Relaxed structures: P42/mnm TiO2(110) on Fm-3m Li2Se(110)

4 cells of TiO2(110) on 3 of Li2Se(110), with [001] along [001]; the film is strained by +0.7% and −2.7% in the plane and +0.0% along its normal. The learned potential PET-MAD placed the film on the substrate, for up to three pairs of terminations. DFT then relaxed up to 6 Å on each side of the interface, with the rest of the substrate held and the rest of the film rigid, and the same atoms of each slab alone.

The interface (54 Li, 96 O, 27 Se and 48 Ti atoms), relaxed in r2SCAN+rVV10:
225
Lattice="0 5.9539 0 -12.6302 0 0 0 0 51.2" pbc="T T F"
Se -12.627 5.953 6.767
Se -8.416 5.953 6.767
Se -4.207 5.953 6.767
Li -10.523 1.322 6.871
Li -6.313 1.322 6.871
Li -2.103 1.322 6.871
Li -10.521 4.629 6.865
Li -6.311 4.629 6.865
Li -2.101 4.629 6.865
Li -8.421 1.465 8.85
Li -4.211 1.465 8.85
Li 0 1.465 8.85
Se -10.522 2.977 8.81
Se -6.312 2.977 8.81
Se -2.102 2.977 8.81
Li -8.42 4.489 8.853
Li -4.21 4.489 8.853
Li 0.001 4.489 8.853
Li -10.525 1.487 10.946
Li -6.315 1.487 10.946
Li -2.105 1.487 10.946
Li -10.521 4.47 10.947
Li -6.311 4.47 10.947
Li -2.101 4.47 10.947
Se -8.419 0 10.963
Se -4.209 0 10.963
Se 0.001 0 10.963
Li -8.42 1.489 13.041
Li -4.21 1.489 13.041
Li 0 1.489 13.041
Se -10.525 2.977 13.041
Se -6.315 2.977 13.041
Se -2.105 2.977 13.041
Li -8.42 4.465 13.041
Li -4.21 4.465 13.041
Li 0 4.465 13.041
Se -8.42 0 15.146
Se -4.21 0 15.146
Se 0 0 15.146
Li -10.525 1.489 15.146
Li -6.315 1.489 15.146
Li -2.105 1.489 15.146
Li -10.525 4.465 15.146
Li -6.315 4.465 15.146
Li -2.105 4.465 15.146
Li -8.42 1.489 17.251
Li -4.21 1.489 17.251
Li 0 1.489 17.251
Se -10.525 2.977 17.251
Se -6.315 2.977 17.251
Se -2.105 2.977 17.251
Li -8.42 4.465 17.251
Li -4.21 4.465 17.251
Li 0 4.465 17.251
Li -10.52 1.44 19.289
Li -10.519 4.497 19.295
Se -8.375 5.949 19.29
Se -0.036 5.949 19.286
Li -6.26 1.499 19.416
Li -2.151 1.499 19.414
Li -6.26 4.449 19.414
Li -2.152 4.45 19.413
Se -4.206 5.952 19.481
Li -0.033 1.496 21.345
Se -10.515 2.955 21.293
Li -8.376 4.427 21.339
Li -0.028 4.423 21.329
Li -8.37 1.492 21.355
Li -4.197 1.473 21.733
Se -6.283 2.969 21.655
Se -2.117 2.97 21.652
Li -4.198 4.486 21.719
Li -10.516 1.338 23.131
Li -10.516 4.566 23.125
Se -12.476 5.922 23.258
Se -8.554 5.923 23.28
Li -6.529 1.328 23.801
Li -1.855 1.331 23.801
Li -6.56 4.504 23.806
Li -1.827 4.505 23.807
Se -4.186 0.051 24.036
O -7.189 1.262 25.679
O -1.153 1.265 25.676
O -7.204 4.217 25.655
O -1.138 4.219 25.652
O -11.675 2.727 26.697
O -9.293 2.728 26.699
Ti -7.316 5.723 26.745
Ti -1.022 5.73 26.741
Ti -7.321 2.748 26.782
O -5.361 2.73 26.831
O -2.98 2.73 26.825
Ti -1.017 2.756 26.779
O -11.681 5.701 26.766
O -9.286 5.699 26.774
Ti -4.171 1.221 27.016
O -5.395 5.687 26.991
O -2.945 5.688 26.983
Ti -10.482 1.231 27.074
Ti -10.485 4.217 27.084
Ti -4.169 4.222 27.11
O -7.387 1.246 28.203
O -0.95 1.243 28.2
O -7.382 4.201 28.201
O -0.955 4.2 28.2
O -10.483 1.24 28.869
O -4.166 1.245 28.888
O -10.483 4.198 28.876
O -4.165 4.187 28.917
Ti -7.326 1.231 30.07
Ti -1.006 1.231 30.066
Ti -7.325 4.206 30.072
Ti -1.007 4.206 30.071
O -6.075 5.695 30.139
O -2.258 5.695 30.14
O -12.375 2.719 30.17
O -8.588 2.719 30.173
O -6.079 2.719 30.151
Ti -4.166 2.701 30.23
O -2.254 2.719 30.152
O -12.374 5.695 30.16
O -8.589 5.695 30.163
Ti -4.166 5.698 30.235
Ti -10.481 2.716 30.254
Ti -10.482 5.694 30.257
O -10.482 1.228 31.436
O -4.167 1.228 31.436
O -10.482 4.205 31.436
O -4.167 4.205 31.436
O -7.322 1.228 32.13
O -1.007 1.228 32.13
O -7.322 4.205 32.13
O -1.007 4.205 32.13
Ti -10.48 1.228 33.405
Ti -4.165 1.228 33.405
O -11.716 2.713 33.405
O -9.245 2.72 33.403
Ti -7.322 2.717 33.405
O -5.4 2.713 33.405
O -2.93 2.72 33.403
Ti -1.007 2.717 33.405
Ti -10.48 4.205 33.405
Ti -4.165 4.205 33.405
O -11.716 5.689 33.405
O -9.245 5.697 33.403
Ti -7.322 5.694 33.405
O -5.4 5.689 33.405
O -2.93 5.697 33.403
Ti -1.007 5.694 33.405
O -7.324 1.228 34.679
O -1.009 1.228 34.679
O -7.324 4.205 34.679
O -1.009 4.205 34.679
O -10.479 1.228 35.373
O -4.164 1.228 35.373
O -10.479 4.205 35.373
O -4.164 4.205 35.373
Ti -7.322 1.228 36.648
Ti -1.007 1.228 36.648
O -12.403 2.72 36.646
Ti -10.479 2.717 36.648
O -8.558 2.713 36.648
O -6.088 2.72 36.646
Ti -4.164 2.717 36.648
O -2.243 2.713 36.648
Ti -7.322 4.205 36.648
Ti -1.007 4.205 36.648
O -12.403 5.697 36.646
Ti -10.479 5.694 36.648
O -8.558 5.689 36.648
O -6.088 5.697 36.646
Ti -4.164 5.694 36.648
O -2.243 5.689 36.648
O -10.482 1.228 37.923
O -4.167 1.228 37.923
O -10.482 4.205 37.923
O -4.167 4.205 37.923
O -7.322 1.228 38.616
O -1.007 1.228 38.616
O -7.322 4.205 38.616
O -1.007 4.205 38.616
Ti -7.309 2.718 39.779
Ti -0.993 2.718 39.779
Ti -7.309 5.695 39.779
Ti -0.993 5.695 39.779
O -11.742 2.714 39.924
O -9.216 2.713 39.921
O -5.426 2.714 39.924
O -2.901 2.713 39.921
O -11.742 5.691 39.924
O -9.216 5.691 39.921
O -5.426 5.691 39.924
O -2.901 5.691 39.921
Ti -10.468 1.226 40.042
Ti -4.153 1.226 40.042
Ti -10.468 4.203 40.042
Ti -4.153 4.203 40.042
O -7.324 1.228 41.15
O -1.009 1.228 41.15
O -7.324 4.205 41.15
O -1.009 4.205 41.15
O -10.48 1.224 41.883
O -4.165 1.224 41.883
O -10.48 4.201 41.883
O -4.165 4.201 41.883
Ti -7.321 1.23 42.931
Ti -1.006 1.23 42.931
Ti -7.321 4.207 42.931
Ti -1.006 4.207 42.931
O -12.447 2.718 43.274
O -8.513 2.717 43.272
O -6.131 2.718 43.274
O -2.198 2.717 43.272
O -12.447 5.695 43.274
O -8.513 5.694 43.272
O -6.131 5.695 43.274
O -2.198 5.694 43.272
Ti -10.479 2.73 43.385
Ti -4.164 2.73 43.385
Ti -10.479 5.707 43.385
Ti -4.164 5.707 43.385
O -10.479 1.234 44.438
O -4.164 1.234 44.438
O -10.479 4.21 44.438
O -4.164 4.21 44.438

The strained slab of P42/mnm TiO2(110) alone (96 O and 48 Ti atoms), relaxed in r2SCAN+rVV10:
144
Lattice="0 5.9539 0 -12.6302 0 0 0 0 32" pbc="T T F"
O -7.309 1.203 6.595
O -0.994 1.204 6.596
O -7.309 4.18 6.596
O -0.994 4.181 6.595
Ti -7.309 2.693 7.647
Ti -0.994 2.696 7.648
Ti -7.309 5.671 7.648
Ti -0.994 5.673 7.648
O -11.654 2.691 7.742
O -9.279 2.69 7.743
O -5.339 2.691 7.742
O -2.964 2.691 7.742
O -11.654 5.667 7.742
O -9.279 5.668 7.743
O -5.339 5.668 7.741
O -2.964 5.668 7.742
Ti -10.47 1.202 8.079
Ti -4.151 1.202 8.079
Ti -10.464 4.179 8.079
Ti -4.153 4.179 8.079
O -7.308 1.201 9.153
O -0.993 1.2 9.153
O -7.309 4.178 9.153
O -0.994 4.177 9.153
O -10.468 1.202 9.867
O -4.152 1.202 9.867
O -10.467 4.179 9.867
O -4.153 4.179 9.867
Ti -7.307 1.203 10.995
Ti -0.992 1.203 10.995
Ti -7.308 4.179 10.995
Ti -0.992 4.18 10.995
O -12.363 2.691 11.116
O -8.571 2.69 11.117
O -6.048 2.691 11.116
O -2.256 2.69 11.117
O -12.363 5.667 11.116
O -8.571 5.667 11.117
O -6.048 5.667 11.116
O -2.256 5.667 11.117
Ti -10.465 2.692 11.238
Ti -4.15 2.692 11.238
Ti -10.465 5.669 11.238
Ti -4.15 5.669 11.238
O -10.468 1.202 12.41
O -4.153 1.202 12.41
O -10.468 4.179 12.41
O -4.153 4.179 12.41
O -7.308 1.203 13.104
O -0.993 1.203 13.104
O -7.308 4.179 13.104
O -0.993 4.179 13.104
Ti -10.466 1.202 14.378
Ti -4.151 1.202 14.378
O -11.702 2.687 14.379
O -9.231 2.695 14.377
Ti -7.308 2.691 14.379
O -5.386 2.687 14.379
O -2.916 2.695 14.377
Ti -0.993 2.691 14.379
Ti -10.466 4.179 14.378
Ti -4.151 4.179 14.378
O -11.702 5.664 14.379
O -9.231 5.672 14.377
Ti -7.308 5.668 14.379
O -5.386 5.664 14.379
O -2.916 5.672 14.377
Ti -0.993 5.668 14.379
O -7.311 1.202 15.653
O -0.996 1.202 15.653
O -7.311 4.179 15.653
O -0.996 4.179 15.653
O -10.465 1.203 16.347
O -4.15 1.203 16.347
O -10.465 4.179 16.347
O -4.15 4.179 16.347
Ti -7.309 1.202 17.622
Ti -0.993 1.202 17.622
O -12.389 2.695 17.62
Ti -10.466 2.691 17.622
O -8.544 2.687 17.622
O -6.074 2.695 17.62
Ti -4.151 2.691 17.622
O -2.229 2.687 17.622
Ti -7.309 4.179 17.622
Ti -0.993 4.179 17.622
O -12.389 5.672 17.62
Ti -10.466 5.668 17.622
O -8.544 5.664 17.622
O -6.074 5.672 17.62
Ti -4.151 5.668 17.622
O -2.229 5.664 17.622
O -10.468 1.202 18.896
O -4.153 1.202 18.896
O -10.468 4.179 18.896
O -4.153 4.179 18.896
O -7.308 1.203 19.59
O -0.993 1.203 19.59
O -7.308 4.179 19.59
O -0.993 4.179 19.59
Ti -7.295 2.692 20.753
Ti -0.98 2.692 20.753
Ti -7.295 5.669 20.753
Ti -0.98 5.669 20.753
O -11.728 2.688 20.898
O -9.203 2.688 20.895
O -5.413 2.688 20.898
O -2.887 2.688 20.895
O -11.728 5.665 20.898
O -9.203 5.665 20.895
O -5.413 5.665 20.898
O -2.887 5.665 20.895
Ti -10.454 1.201 21.016
Ti -4.139 1.201 21.016
Ti -10.454 4.178 21.016
Ti -4.139 4.178 21.016
O -7.31 1.203 22.123
O -0.995 1.203 22.123
O -7.31 4.18 22.123
O -0.995 4.18 22.123
O -10.466 1.198 22.856
O -4.151 1.198 22.856
O -10.466 4.175 22.856
O -4.151 4.175 22.856
Ti -7.308 1.204 23.904
Ti -0.992 1.204 23.904
Ti -7.308 4.181 23.904
Ti -0.992 4.181 23.904
O -12.433 2.692 24.248
O -8.499 2.691 24.245
O -6.118 2.692 24.248
O -2.184 2.691 24.245
O -12.433 5.67 24.248
O -8.499 5.668 24.245
O -6.118 5.67 24.248
O -2.184 5.668 24.245
Ti -10.465 2.705 24.358
Ti -4.15 2.705 24.358
Ti -10.465 5.682 24.358
Ti -4.15 5.682 24.358
O -10.465 1.208 25.411
O -4.15 1.208 25.411
O -10.465 4.185 25.411
O -4.15 4.185 25.411
